Relaxed crystal structures

NaTlO (P4/nmm), relaxed in HSE06:
{"group": "P4/nmm", "origin": 2, "cell": {"a": 3.53, "c": 9.626}, "sites": [["Tl", "2c", 0.25, 0.25, 0.3622], ["Na", "2c", 0.25, 0.25, 0.9035], ["O", "2c", 0.25, 0.25, 0.1451]]}

NaBeSb (P4/nmm), relaxed in HSE06:
{"group": "P4/nmm", "origin": 2, "cell": {"a": 4.186, "c": 7.27}, "sites": [["Na", "2c", 0.25, 0.25, 0.3482], ["Be", "2a", 0.75, 0.25, 0], ["Sb", "2c", 0.25, 0.25, 0.7992]]}

NaLiHgO2 (P4/nmm), relaxed in HSE06:
{"group": "P4/nmm", "origin": 2, "cell": {"a": 3.485, "c": 12.281}, "sites": [["Li", "2a", 0.75, 0.25, 0], ["O", "2c", 0.25, 0.25, 0.0707], ["Hg", "2c", 0.25, 0.25, 0.2304], ["O", "2c", 0.25, 0.25, 0.3899], ["Na", "2c", 0.25, 0.25, 0.578]]}

NaZnAuO2 (P4/nmm), relaxed in HSE06:
{"group": "P4/nmm", "origin": 2, "cell": {"a": 3.983, "c": 10.855}, "sites": [["Zn", "2a", 0.75, 0.25, 0], ["O", "2c", 0.25, 0.25, 0.0157], ["Au", "2c", 0.25, 0.25, 0.2122], ["O", "2c", 0.25, 0.25, 0.3862], ["Na", "2c", 0.25, 0.25, 0.5897]]}

NaHgO (P4/nmm), relaxed in HSE06:
{"group": "P4/nmm", "origin": 2, "cell": {"a": 3.861, "c": 17.964}, "sites": [["Na", "2a", 0.75, 0.25, 0], ["O", "2c", 0.25, 0.25, 0.0631], ["Hg", "2c", 0.25, 0.25, 0.1736], ["Hg", "2c", 0.25, 0.25, 0.317], ["O", "2c", 0.25, 0.25, 0.4272], ["Na", "2c", 0.25, 0.25, 0.5514]]}

NaCdO (P4/nmm), relaxed in HSE06:
{"group": "P4/nmm", "origin": 2, "cell": {"a": 3.84, "c": 18.098}, "sites": [["Na", "2a", 0.75, 0.25, 0], ["O", "2c", 0.25, 0.25, 0.064], ["Cd", "2c", 0.25, 0.25, 0.1727], ["Cd", "2c", 0.25, 0.25, 0.3176], ["O", "2c", 0.25, 0.25, 0.4262], ["Na", "2c", 0.25, 0.25, 0.5496]]}

RbNaO (P4/nmm), relaxed in HSE06:
{"group": "P4/nmm", "origin": 2, "cell": {"a": 4.061, "c": 6.539}, "sites": [["Rb", "2c", 0.25, 0.25, 0.3563], ["Na", "2a", 0.75, 0.25, 0], ["O", "2c", 0.25, 0.25, 0.806]]}
